Relaxed structures from a DFT study of Mo(NtBu)2(NMe2)2 adsorbed on Mo(110), with half a layer of O in threefold hollows (2×1)

They can include metastable forms and reference structures, such as a clean host or a free molecule. Learned potentials proposed many of the starting structures, and made any amorphous part.

A slab (C12H30Mo105N4O13), relaxed in r2SCAN+rVV10 with the first 52 atoms held:
164
Lattice="13.7045 0 0 -5.4097 13.2607 0 0 0 32" pbc="T T F"
Mo 2.164 0.51 5
Mo 9.016 0.51 5
Mo -0.361 1.53 5
Mo 6.492 1.53 5
Mo 3.967 2.55 5
Mo 10.819 2.55 5
Mo 1.443 3.57 5
Mo 8.295 3.57 5
Mo -1.082 4.59 5
Mo 5.77 4.59 5
Mo 3.246 5.61 5
Mo 10.098 5.61 5
Mo 0.721 6.63 5
Mo 7.574 6.63 5
Mo -1.803 7.65 5
Mo 5.049 7.65 5
Mo 2.525 8.671 5
Mo 9.377 8.671 5
Mo 0 9.691 5
Mo 6.852 9.691 5
Mo -2.525 10.711 5
Mo 4.328 10.711 5
Mo 1.803 11.731 5
Mo 8.655 11.731 5
Mo -0.721 12.751 5
Mo 6.131 12.751 5
Mo 0 0 7.223
Mo 6.852 0 7.223
Mo 4.328 1.02 7.223
Mo 11.18 1.02 7.223
Mo 1.803 2.04 7.223
Mo 8.655 2.04 7.223
Mo -0.721 3.06 7.223
Mo 6.131 3.06 7.223
Mo 3.606 4.08 7.223
Mo 10.459 4.08 7.223
Mo 1.082 5.1 7.223
Mo 7.934 5.1 7.223
Mo -1.443 6.12 7.223
Mo 5.41 6.12 7.223
Mo 2.885 7.14 7.223
Mo 9.737 7.14 7.223
Mo 0.361 8.161 7.223
Mo 7.213 8.161 7.223
Mo -2.164 9.181 7.223
Mo 4.688 9.181 7.223
Mo 2.164 10.201 7.223
Mo 9.016 10.201 7.223
Mo -0.361 11.221 7.223
Mo 6.492 11.221 7.223
Mo -2.885 12.241 7.223
Mo 3.967 12.241 7.223
Mo 2.189 0.516 9.431
Mo -0.33 1.524 9.415
Mo 10.84 2.558 9.447
Mo 8.334 3.583 9.439
Mo 5.794 4.598 9.434
Mo 3.269 5.616 9.426
Mo -1.782 7.643 9.447
Mo 9.398 8.682 9.419
Mo 6.875 9.692 9.429
Mo 4.352 10.711 9.423
Mo 1.826 11.735 9.423
Mo -0.7 12.763 9.421
Mo 9.031 0.51 9.479
Mo 6.511 1.537 9.483
Mo 3.978 2.558 9.487
Mo 1.453 3.57 9.482
Mo -1.087 4.579 9.507
Mo 10.133 5.615 9.495
Mo 0.715 6.619 9.452
Mo 7.59 6.629 9.487
Mo 5.064 7.649 9.482
Mo 2.531 8.667 9.477
Mo 0.008 9.686 9.473
Mo -2.514 10.712 9.477
Mo 8.67 11.727 9.482
Mo 6.145 12.75 9.476
Mo 0.133 0.023 11.631
Mo 11.343 1.005 11.609
Mo 8.761 2.048 11.622
Mo 6.266 3.101 11.626
Mo 3.727 4.12 11.636
Mo 1.213 5.136 11.613
Mo 9.878 7.191 11.605
Mo 7.346 8.191 11.633
Mo 4.821 9.197 11.631
Mo 2.309 10.228 11.618
Mo -0.227 11.285 11.609
Mo -2.747 12.282 11.632
Mo 6.804 0.008 11.685
Mo 4.29 1.038 11.694
Mo 1.769 2.05 11.694
Mo -0.75 3.059 11.673
Mo 7.928 5.119 11.695
Mo 5.381 6.124 11.693
Mo 2.85 7.142 11.685
Mo 0.322 8.185 11.675
Mo -2.192 9.227 11.671
Mo 8.98 10.21 11.695
Mo 6.462 11.206 11.686
Mo 3.926 12.23 11.683
Mo 10.403 3.968 11.807
Mo -1.381 6.267 11.857
O 8.458 0.419 12.813
O 5.949 1.49 12.814
O 3.426 2.509 12.817
O 0.884 3.506 12.806
O 7.035 6.574 12.814
O 4.505 7.587 12.815
O 1.978 8.614 12.802
O -0.517 9.684 12.785
O -3.069 10.672 12.816
O 8.115 11.682 12.814
O 5.577 12.646 12.805
O -1.626 4.422 12.919
O 9.592 5.614 12.874
N 9.929 3.258 14.09
N -1.504 6.689 14.148
H 10.057 1.133 14.178
H 11.63 1.99 14.203
H 7.994 2.354 14.236
H 0.485 7.435 14.338
H 8.014 4.137 14.351
H 0.343 5.653 14.364
H -3.1 8.075 14.362
H -1.474 8.806 14.406
C 10.588 2.016 14.539
C 8.548 3.222 14.611
C -0.123 6.589 14.676
C -2.068 7.938 14.696
Mo 11.002 4.995 14.802
H 7.949 7.603 15.258
H 7.154 6.046 15.454
H 10.596 1.97 15.632
H 8.572 3.137 15.703
N 9.815 5.771 15.812
H -0.139 6.611 15.771
H -2.07 7.885 15.789
N -1.547 4.249 15.871
H 0.775 3.029 15.973
C 7.654 6.851 15.992
H 1.074 4.691 16.491
H 6.942 7.301 16.687
C 0.629 3.741 16.787
C 8.881 6.334 16.752
H 9.759 8.324 16.83
H 12.47 1.769 16.897
C -0.866 3.904 17.093
H 7.931 4.443 17.255
C 9.542 7.497 17.505
C 12.281 2.572 17.611
H 1.154 3.378 17.674
H 11.206 2.646 17.788
C 8.461 5.252 17.756
H -0.724 5.959 17.788
H 10.468 7.178 17.983
C -1.089 4.994 18.145
H 9.332 4.837 18.266
H 8.858 7.86 18.275
H 11.553 5.092 18.37
H 7.793 5.684 18.504
H -0.933 2.316 18.552
H -0.558 4.745 19.065

A slab (C12H30Mo105N4O13), relaxed in r2SCAN+rVV10 with the first 52 atoms held:
164
Lattice="13.7045 0 0 -5.4097 13.2607 0 0 0 32" pbc="T T F"
Mo 2.164 0.51 5
Mo 9.016 0.51 5
Mo -0.361 1.53 5
Mo 6.492 1.53 5
Mo 3.967 2.55 5
Mo 10.819 2.55 5
Mo 1.443 3.57 5
Mo 8.295 3.57 5
Mo -1.082 4.59 5
Mo 5.77 4.59 5
Mo 3.246 5.61 5
Mo 10.098 5.61 5
Mo 0.721 6.63 5
Mo 7.574 6.63 5
Mo -1.803 7.65 5
Mo 5.049 7.65 5
Mo 2.525 8.671 5
Mo 9.377 8.671 5
Mo 0 9.691 5
Mo 6.852 9.691 5
Mo -2.525 10.711 5
Mo 4.328 10.711 5
Mo 1.803 11.731 5
Mo 8.655 11.731 5
Mo -0.721 12.751 5
Mo 6.131 12.751 5
Mo 0 0 7.223
Mo 6.852 0 7.223
Mo 4.328 1.02 7.223
Mo 11.18 1.02 7.223
Mo 1.803 2.04 7.223
Mo 8.655 2.04 7.223
Mo -0.721 3.06 7.223
Mo 6.131 3.06 7.223
Mo 3.606 4.08 7.223
Mo 10.459 4.08 7.223
Mo 1.082 5.1 7.223
Mo 7.934 5.1 7.223
Mo -1.443 6.12 7.223
Mo 5.41 6.12 7.223
Mo 2.885 7.14 7.223
Mo 9.737 7.14 7.223
Mo 0.361 8.161 7.223
Mo 7.213 8.161 7.223
Mo -2.164 9.181 7.223
Mo 4.688 9.181 7.223
Mo 2.164 10.201 7.223
Mo 9.016 10.201 7.223
Mo -0.361 11.221 7.223
Mo 6.492 11.221 7.223
Mo -2.885 12.241 7.223
Mo 3.967 12.241 7.223
Mo 2.187 0.516 9.426
Mo 10.841 2.542 9.445
Mo 8.318 3.584 9.417
Mo 5.792 4.592 9.43
Mo 3.27 5.611 9.425
Mo 0.745 6.634 9.425
Mo -1.781 7.662 9.421
Mo 9.401 8.676 9.429
Mo 6.882 9.686 9.416
Mo 4.347 10.719 9.448
Mo 1.841 11.743 9.436
Mo -0.7 12.758 9.432
Mo 9.053 0.515 9.49
Mo -0.368 1.52 9.455
Mo 6.506 1.529 9.483
Mo 3.982 2.548 9.484
Mo 1.448 3.567 9.479
Mo -1.073 4.585 9.475
Mo 10.109 5.614 9.476
Mo 7.588 6.627 9.483
Mo 5.062 7.65 9.477
Mo 2.539 8.67 9.481
Mo 0.019 9.697 9.483
Mo -2.514 10.717 9.487
Mo 8.666 11.732 9.481
Mo 6.124 12.741 9.514
Mo 0.135 0.035 11.611
Mo 8.808 2.098 11.598
Mo 6.268 3.089 11.626
Mo 3.735 4.099 11.634
Mo 1.231 5.127 11.622
Mo -1.31 6.186 11.608
Mo 9.877 7.177 11.632
Mo 7.344 8.182 11.631
Mo 4.851 9.165 11.612
Mo 2.266 10.207 11.622
Mo -0.227 11.259 11.626
Mo -2.765 12.278 11.636
Mo 6.842 0.019 11.683
Mo 4.298 1.023 11.694
Mo 1.77 2.045 11.685
Mo -0.758 3.091 11.674
Mo 10.428 4.123 11.679
Mo 7.897 5.108 11.694
Mo 5.378 6.106 11.688
Mo 2.844 7.134 11.688
Mo 0.315 8.169 11.689
Mo -2.2 9.197 11.693
Mo 8.984 10.203 11.688
Mo 6.458 11.219 11.675
Mo 3.91 12.121 11.81
Mo 11.263 1.156 11.877
O 8.511 0.516 12.832
O 5.953 1.469 12.816
O 3.424 2.489 12.818
O 0.886 3.51 12.809
O -1.607 4.591 12.782
O 9.553 5.571 12.82
O 7.033 6.578 12.814
O 4.496 7.549 12.81
O 1.972 8.59 12.82
O -0.542 9.65 12.815
O -3.066 10.667 12.814
O 8.098 11.646 12.798
O 5.574 12.582 12.942
N 3.444 11.506 14.106
N 11.411 1.495 14.175
H 3.632 9.388 14.19
H 5.18 10.287 14.219
H -0.176 1.682 14.268
H 1.546 10.549 14.34
H 1.506 12.334 14.341
H 7.517 13.257 14.314
H 7.284 2.97 14.431
H 10.289 3.27 14.451
C 12.737 1.018 14.638
C 4.138 10.286 14.554
H 12.034 3.466 14.672
C 2.076 11.458 14.653
Mo 9.893 0.045 14.773
C 11.191 2.794 14.837
H 6.048 0.982 15.358
H 8.483 3.819 15.427
C 7.578 3.211 15.454
N 8.724 1.068 15.557
H 4.153 10.236 15.647
H 12.773 1.032 15.732
H 2.112 11.454 15.749
H 11.074 2.643 15.916
H 6.782 3.803 15.91
N 5.367 12.525 16.059
C 7.79 1.916 16.252
C 6.455 1.166 16.353
H 6.584 0.216 16.874
H 5.741 1.775 16.911
H 6.29 10.169 16.965
H 7.584 11.372 16.981
C 5.626 12.183 17.437
C 6.665 11.056 17.477
H 9.278 2.761 17.589
H 3.946 10.812 17.644
C 8.313 2.255 17.652
H 12.533 0.468 17.755
H 3.555 12.502 17.994
H 10.869 0.986 18.085
C 4.318 11.73 18.099
C 11.573 0.159 18.169
H 7.611 2.922 18.156
H 8.427 1.355 18.257
H 6.898 10.789 18.51
H 4.484 11.539 19.161
H 6.31 13.188 19.227

A slab (C12H30Mo105N4O13), relaxed in r2SCAN+rVV10 with the first 52 atoms held:
164
Lattice="13.7045 0 0 -5.4097 13.2607 0 0 0 32" pbc="T T F"
Mo 2.164 0.51 5
Mo 9.016 0.51 5
Mo -0.361 1.53 5
Mo 6.492 1.53 5
Mo 3.967 2.55 5
Mo 10.819 2.55 5
Mo 1.443 3.57 5
Mo 8.295 3.57 5
Mo -1.082 4.59 5
Mo 5.77 4.59 5
Mo 3.246 5.61 5
Mo 10.098 5.61 5
Mo 0.721 6.63 5
Mo 7.574 6.63 5
Mo -1.803 7.65 5
Mo 5.049 7.65 5
Mo 2.525 8.671 5
Mo 9.377 8.671 5
Mo 0 9.691 5
Mo 6.852 9.691 5
Mo -2.525 10.711 5
Mo 4.328 10.711 5
Mo 1.803 11.731 5
Mo 8.655 11.731 5
Mo -0.721 12.751 5
Mo 6.131 12.751 5
Mo 0 0 7.223
Mo 6.852 0 7.223
Mo 4.328 1.02 7.223
Mo 11.18 1.02 7.223
Mo 1.803 2.04 7.223
Mo 8.655 2.04 7.223
Mo -0.721 3.06 7.223
Mo 6.131 3.06 7.223
Mo 3.606 4.08 7.223
Mo 10.459 4.08 7.223
Mo 1.082 5.1 7.223
Mo 7.934 5.1 7.223
Mo -1.443 6.12 7.223
Mo 5.41 6.12 7.223
Mo 2.885 7.14 7.223
Mo 9.737 7.14 7.223
Mo 0.361 8.161 7.223
Mo 7.213 8.161 7.223
Mo -2.164 9.181 7.223
Mo 4.688 9.181 7.223
Mo 2.164 10.201 7.223
Mo 9.016 10.201 7.223
Mo -0.361 11.221 7.223
Mo 6.492 11.221 7.223
Mo -2.885 12.241 7.223
Mo 3.967 12.241 7.223
Mo 2.195 0.516 9.417
Mo 10.808 2.529 9.434
Mo 5.792 4.597 9.425
Mo 3.26 5.615 9.434
Mo 10.123 5.644 9.448
Mo -1.802 7.653 9.438
Mo 9.388 8.692 9.438
Mo 6.878 9.684 9.431
Mo 4.356 10.703 9.422
Mo 1.828 11.729 9.418
Mo -0.699 12.752 9.421
Mo 9.037 0.499 9.498
Mo -0.353 1.532 9.454
Mo 6.533 1.533 9.488
Mo 3.988 2.55 9.479
Mo 1.486 3.578 9.455
Mo 8.337 3.579 9.455
Mo -1.077 4.587 9.488
Mo 0.697 6.618 9.469
Mo 7.587 6.637 9.481
Mo 5.062 7.647 9.483
Mo 2.532 8.669 9.469
Mo 0.004 9.684 9.476
Mo -2.515 10.718 9.478
Mo 8.665 11.744 9.486
Mo 6.139 12.729 9.474
Mo -0.668 3.037 11.542
Mo 0.155 -0.001 11.607
Mo 6.292 3.11 11.6
Mo 3.737 4.114 11.633
Mo 10.488 4.13 11.62
Mo 9.913 7.131 11.608
Mo 7.335 8.196 11.632
Mo 4.819 9.227 11.628
Mo 2.293 10.221 11.599
Mo -0.224 11.252 11.613
Mo -2.759 12.261 11.635
Mo 6.827 0.008 11.668
Mo 4.304 1.021 11.683
Mo 11.23 1.16 11.7
Mo 1.806 2.014 11.667
Mo 1.161 5.116 11.654
Mo 7.929 5.14 11.674
Mo 5.366 6.131 11.69
Mo 2.86 7.151 11.652
Mo 0.299 8.168 11.681
Mo -2.21 9.176 11.688
Mo 8.958 10.199 11.701
Mo 6.438 11.267 11.688
Mo 3.94 12.278 11.668
Mo 8.691 2.17 11.898
Mo -1.294 6.13 12.078
O 5.933 1.466 12.803
O 3.446 2.513 12.805
O 0.884 3.413 12.792
O 7.007 6.583 12.822
O 4.49 7.61 12.798
O 1.954 8.614 12.78
O -0.564 9.682 12.797
O -3.078 10.655 12.809
O 8.092 11.673 12.817
O 5.574 12.721 12.826
O 8.414 0.35 12.858
O 11.537 2.816 12.927
O 9.52 5.494 12.908
H 1.478 6.265 13.633
N -1.137 5.654 13.96
N 9.081 2.916 14.078
H 7.628 4.484 14.151
H -0.035 8.212 14.325
H 6.974 2.85 14.432
Mo 10.845 4.493 14.393
H 8.7 7.552 14.359
H -0.357 2.665 14.535
C 7.834 3.511 14.599
H 1.446 4.763 14.611
C 1.257 5.835 14.628
H 10.2 1.197 14.658
H 10.329 8.095 14.807
H 8.463 1.064 14.912
C 9.311 1.749 14.957
C -0.185 6.15 15.029
H 12.296 1.34 15.07
C -0.364 7.658 15.198
C 9.345 7.827 15.194
H 1.96 6.32 15.309
C 12.721 2.312 15.351
H -1.41 7.905 15.376
N 10.121 5.547 15.576
N 11.68 3.278 15.67
H 7.923 3.662 15.681
H 7.411 6.01 15.718
H 8.917 8.704 15.685
H 9.412 2.08 15.992
H 0.225 8.009 16.049
H -0.356 2.151 16.235
C 9.433 6.66 16.189
H -0.072 4.457 16.394
C -0.354 5.506 16.407
C 8.013 6.246 16.594
H -1.367 5.605 16.785
C 11.305 3.163 17.069
H 0.32 6.02 17.095
H 7.541 7.081 17.116
H -2.508 7.459 17.198
H 11.055 2.124 17.312
H 10.455 3.8 17.298
H 8.03 5.386 17.266
C 10.202 7.092 17.447
H 12.152 3.447 17.707
H 9.654 7.897 17.941
H 10.3 6.26 18.146

The free adsorbate (C12H30MoN4), relaxed in r2SCAN+rVV10:
47
C12H30MoN4
Mo 0.225 -0.138 -0.738
C -1.471 2.102 1.798
C -2.025 1.756 0.414
C -2.304 3.043 -0.373
C -3.313 0.936 0.554
N -1.066 0.978 -0.321
H -0.534 2.654 1.702
H -1.276 1.189 2.363
H -2.183 2.713 2.357
H -2.684 2.803 -1.367
H -3.045 3.656 0.145
H -1.388 3.624 -0.484
H -3.112 0.011 1.097
H -3.707 0.677 -0.43
H -4.072 1.505 1.096
C 0.143 -1.863 2.648
C 1.386 -1.306 1.948
C 1.917 -0.082 2.702
C 2.473 -2.386 1.875
N 1.042 -0.92 0.605
H -0.637 -1.101 2.691
H -0.247 -2.721 2.098
H 0.383 -2.178 3.666
H 2.788 0.328 2.19
H 1.15 0.693 2.749
H 2.205 -0.354 3.72
H 2.106 -3.255 1.326
H 2.764 -2.705 2.878
H 3.355 -2.001 1.362
C -0.094 -2.93 -1.877
N -0.582 -1.568 -1.824
C -1.738 -1.375 -2.674
H 0.75 -3.06 -1.202
H -0.884 -3.64 -1.592
H 0.233 -3.196 -2.893
H -1.494 -1.569 -3.728
H -2.108 -0.354 -2.592
H -2.55 -2.062 -2.394
C 1.283 2.067 -2.516
N 1.581 0.889 -1.729
C 2.99 0.558 -1.758
H 0.225 2.315 -2.45
H 1.536 1.911 -3.575
H 1.866 2.931 -2.164
H 3.193 -0.305 -1.127
H 3.597 1.402 -1.401
H 3.323 0.325 -2.78

A slab (C12H30Mo105N4O13), relaxed in rev-vdW-DF2 with the first 52 atoms held:
164
Lattice="13.7223 0 0 -5.4167 13.278 0 0 0 32.0416" pbc="T T F"
Mo 2.167 0.511 5.007
Mo 9.028 0.511 5.007
Mo -0.361 1.532 5.007
Mo 6.5 1.532 5.007
Mo 3.972 2.553 5.007
Mo 10.833 2.553 5.007
Mo 1.445 3.575 5.007
Mo 8.306 3.575 5.007
Mo -1.083 4.596 5.007
Mo 5.778 4.596 5.007
Mo 3.25 5.617 5.007
Mo 10.111 5.617 5.007
Mo 0.722 6.639 5.007
Mo 7.584 6.639 5.007
Mo -1.805 7.66 5.007
Mo 5.056 7.66 5.007
Mo 2.528 8.682 5.007
Mo 9.389 8.682 5.007
Mo 0 9.704 5.007
Mo 6.861 9.704 5.007
Mo -2.528 10.725 5.007
Mo 4.334 10.725 5.007
Mo 1.805 11.746 5.007
Mo 8.666 11.746 5.007
Mo -0.722 12.768 5.007
Mo 6.139 12.768 5.007
Mo 0 0 7.232
Mo 6.861 0 7.232
Mo 4.334 1.021 7.232
Mo 11.195 1.021 7.232
Mo 1.805 2.043 7.232
Mo 8.666 2.043 7.232
Mo -0.722 3.064 7.232
Mo 6.139 3.064 7.232
Mo 3.611 4.085 7.232
Mo 10.473 4.085 7.232
Mo 1.083 5.107 7.232
Mo 7.944 5.107 7.232
Mo -1.445 6.128 7.232
Mo 5.417 6.128 7.232
Mo 2.889 7.149 7.232
Mo 9.75 7.149 7.232
Mo 0.361 8.172 7.232
Mo 7.222 8.172 7.232
Mo -2.167 9.193 7.232
Mo 4.694 9.193 7.232
Mo 2.167 10.214 7.232
Mo 9.028 10.214 7.232
Mo -0.362 11.236 7.232
Mo 6.5 11.236 7.232
Mo -2.889 12.257 7.232
Mo 3.972 12.257 7.232
Mo 2.193 0.515 9.437
Mo 8.331 3.588 9.429
Mo 5.803 4.597 9.441
Mo 3.278 5.618 9.436
Mo 0.749 6.643 9.436
Mo -1.781 7.674 9.432
Mo 9.415 8.686 9.441
Mo 6.894 9.699 9.428
Mo 1.847 11.759 9.447
Mo -0.697 12.775 9.444
Mo 9.067 0.512 9.505
Mo -0.368 1.521 9.466
Mo 6.517 1.531 9.496
Mo 10.857 2.544 9.458
Mo 3.988 2.552 9.497
Mo 1.452 3.571 9.49
Mo -1.074 4.593 9.486
Mo 10.124 5.622 9.488
Mo 7.599 6.636 9.496
Mo 5.071 7.66 9.489
Mo 2.544 8.681 9.49
Mo 0.02 9.711 9.495
Mo -2.517 10.733 9.5
Mo 4.358 10.735 9.461
Mo 8.678 11.747 9.493
Mo 6.132 12.761 9.531
Mo 0.14 0.033 11.623
Mo 8.83 2.096 11.616
Mo 6.286 3.091 11.643
Mo 3.751 4.101 11.65
Mo 1.242 5.132 11.637
Mo -1.301 6.192 11.622
Mo 9.897 7.185 11.647
Mo 7.364 8.189 11.648
Mo 4.865 9.174 11.626
Mo 2.28 10.214 11.629
Mo -0.22 11.273 11.64
Mo 6.863 0.022 11.697
Mo 4.315 1.026 11.706
Mo 1.783 2.05 11.695
Mo -0.748 3.098 11.683
Mo 10.455 4.133 11.691
Mo 7.919 5.117 11.705
Mo 5.397 6.116 11.698
Mo 2.86 7.144 11.697
Mo 0.326 8.183 11.698
Mo -2.193 9.21 11.704
Mo 9.005 10.221 11.7
Mo 6.474 11.239 11.69
Mo -2.758 12.291 11.652
Mo 3.927 12.141 11.832
Mo 11.282 1.161 11.908
O 5.962 1.467 12.843
O 3.428 2.486 12.842
O 0.89 3.511 12.832
O -1.605 4.594 12.805
O 9.567 5.575 12.845
O 7.042 6.581 12.841
O 4.503 7.553 12.834
O 1.976 8.596 12.841
O -0.543 9.658 12.838
O -3.07 10.675 12.84
O 8.112 11.66 12.824
O 8.521 0.512 12.86
O 5.591 12.599 12.972
N 3.455 11.513 14.147
N 11.417 1.509 14.213
H 3.65 9.385 14.213
H -0.182 1.738 14.302
H 5.205 10.296 14.256
H 12.965 0.03 14.363
H 1.555 10.536 14.363
H 1.5 12.333 14.36
H 10.246 3.269 14.476
H 7.214 2.985 14.561
C 4.155 10.289 14.589
C 12.756 1.059 14.681
H 12 3.51 14.692
C 2.078 11.456 14.682
Mo 9.907 0.039 14.815
C 11.166 2.814 14.866
H 6.031 0.94 15.476
H 8.458 3.815 15.541
N 8.717 1.056 15.597
C 7.55 3.198 15.587
H 4.161 10.227 15.69
H 12.791 1.087 15.783
H 2.103 11.451 15.788
H 11.057 2.669 15.955
H 6.765 3.781 16.093
N 5.391 12.543 16.106
C 7.797 1.88 16.346
C 6.466 1.116 16.47
H 7.67 11.368 16.848
H 6.376 10.146 16.87
H 6.613 0.151 16.977
H 5.754 1.715 17.058
C 6.778 11.026 17.392
C 5.728 12.15 17.457
C 8.366 2.184 17.742
H 9.334 2.7 17.663
H 4.051 10.76 17.696
H 12.667 0.414 17.763
C 11.72 0.084 18.213
H 11.011 0.922 18.2
C 4.459 11.659 18.178
H 3.686 12.439 18.17
H 8.506 1.26 18.32
H 7.674 2.837 18.296
H 7.079 10.722 18.406
H 4.697 11.407 19.223
H 6.503 13.085 19.259

A slab (C12H30Mo105N4O13), relaxed in vdW-DF2 with the first 52 atoms held:
164
Lattice="14.0718 0 0 -5.5546 13.6161 0 0 0 32.8576" pbc="T T F"
Mo 2.222 0.524 5.134
Mo 9.258 0.524 5.134
Mo -0.371 1.571 5.134
Mo 6.666 1.571 5.134
Mo 4.073 2.618 5.134
Mo 11.109 2.618 5.134
Mo 1.482 3.666 5.134
Mo 8.517 3.666 5.134
Mo -1.111 4.713 5.134
Mo 5.925 4.713 5.134
Mo 3.333 5.76 5.134
Mo 10.369 5.76 5.134
Mo 0.74 6.808 5.134
Mo 7.777 6.808 5.134
Mo -1.851 7.855 5.134
Mo 5.184 7.855 5.134
Mo 2.593 8.903 5.134
Mo 9.628 8.903 5.134
Mo 0 9.951 5.134
Mo 7.036 9.951 5.134
Mo -2.593 10.998 5.134
Mo 4.444 10.998 5.134
Mo 1.851 12.045 5.134
Mo 8.887 12.045 5.134
Mo -0.74 13.093 5.134
Mo 6.295 13.093 5.134
Mo 0 0 7.417
Mo 7.036 0 7.417
Mo 4.444 1.047 7.417
Mo 11.48 1.047 7.417
Mo 1.851 2.095 7.417
Mo 8.887 2.095 7.417
Mo -0.74 3.142 7.417
Mo 6.295 3.142 7.417
Mo 3.703 4.189 7.417
Mo 10.739 4.189 7.417
Mo 1.111 5.237 7.417
Mo 8.147 5.237 7.417
Mo -1.482 6.284 7.417
Mo 5.555 6.284 7.417
Mo 2.962 7.331 7.417
Mo 9.998 7.331 7.417
Mo 0.371 8.38 7.417
Mo 7.406 8.38 7.417
Mo -2.222 9.427 7.417
Mo 4.814 9.427 7.417
Mo 2.222 10.474 7.417
Mo 9.258 10.474 7.417
Mo -0.371 11.522 7.417
Mo 6.666 11.522 7.417
Mo -2.962 12.569 7.417
Mo 4.073 12.569 7.417
Mo 2.252 0.53 9.674
Mo 9.296 0.523 9.748
Mo -0.381 1.556 9.709
Mo 6.678 1.569 9.741
Mo 4.088 2.615 9.739
Mo 11.133 2.606 9.698
Mo 1.486 3.661 9.732
Mo 8.542 3.678 9.671
Mo -1.105 4.706 9.728
Mo 5.95 4.715 9.683
Mo 3.359 5.761 9.677
Mo 10.377 5.761 9.73
Mo 0.766 6.811 9.679
Mo 7.789 6.803 9.741
Mo -1.826 7.868 9.674
Mo 5.197 7.853 9.729
Mo 2.604 8.9 9.73
Mo 9.655 8.907 9.684
Mo 7.073 9.947 9.666
Mo 0.017 9.956 9.735
Mo -2.585 11.002 9.744
Mo 4.469 11.007 9.702
Mo 8.897 12.042 9.734
Mo 1.895 12.06 9.686
Mo -0.717 13.1 9.686
Mo 6.282 13.08 9.784
Mo 0.164 0.037 11.911
Mo 9.065 2.153 11.914
Mo 6.451 3.183 11.945
Mo 3.852 4.221 11.947
Mo 1.279 5.275 11.937
Mo -1.334 6.362 11.925
Mo 10.159 7.381 11.945
Mo 7.551 8.417 11.949
Mo 5.005 9.414 11.91
Mo 2.339 10.484 11.917
Mo -0.211 11.569 11.935
Mo 7.016 0.016 12.001
Mo 4.402 1.045 12.011
Mo 1.808 2.096 11.993
Mo -0.794 3.168 11.983
Mo 10.696 4.235 11.987
Mo 8.093 5.239 12.012
Mo 5.508 6.266 12.004
Mo 2.907 7.319 12.002
Mo 0.309 8.383 12.005
Mo -2.275 9.441 12.01
Mo 9.208 10.476 12.009
Mo 6.614 11.526 12
Mo -2.829 12.622 11.952
Mo 4.007 12.439 12.137
Mo 11.569 1.216 12.238
O 6.11 1.518 13.143
O 3.508 2.56 13.139
O 0.9 3.604 13.126
O -1.657 4.719 13.105
O 9.8 5.724 13.14
O 7.215 6.763 13.138
O 4.606 7.766 13.129
O 2.022 8.835 13.135
O -0.566 9.914 13.135
O -3.154 10.964 13.139
O 8.305 11.973 13.127
O 8.728 0.522 13.158
O 5.709 12.924 13.297
N 11.693 1.545 14.633
N 3.562 11.784 14.644
H -0.257 1.874 14.735
H 3.737 9.646 14.677
H 5.289 10.523 14.746
H 13.331 0.154 14.787
H 1.65 10.82 14.823
H 1.6 12.601 14.841
H 10.441 3.259 14.897
H 12.172 3.599 15.047
C 13.073 1.161 15.109
H 7.273 2.826 15.135
C 4.249 10.524 15.074
C 2.16 11.726 15.165
C 11.389 2.872 15.267
Mo 4.662 13.587 15.28
H 8.584 3.7 15.956
H 6.281 0.728 16.145
N 8.983 0.97 16.059
C 7.705 3.072 16.106
H 13.107 1.19 16.201
H 4.244 10.444 16.166
H 2.163 11.707 16.262
H 11.32 2.757 16.354
N 5.624 12.833 16.562
H 6.971 3.645 16.677
C 8.066 1.767 16.872
C 6.767 0.944 17.098
H 7.963 11.695 17.199
H 6.704 10.455 17.267
H 6.984 0.004 17.61
H 6.074 1.524 17.712
C 7.113 11.329 17.778
C 6.034 12.438 17.912
H 9.654 2.664 18.086
H 13.091 0.399 18.172
C 8.724 2.11 18.235
H 4.386 11.019 18.211
C 12.18 0.049 18.659
H 11.461 0.869 18.689
C 4.803 11.903 18.695
H 8.946 1.202 18.797
H 8.048 2.729 18.831
H 7.467 11.022 18.765
H 4.023 12.665 18.755
H 5.101 11.629 19.71
H 6.876 13.384 19.685
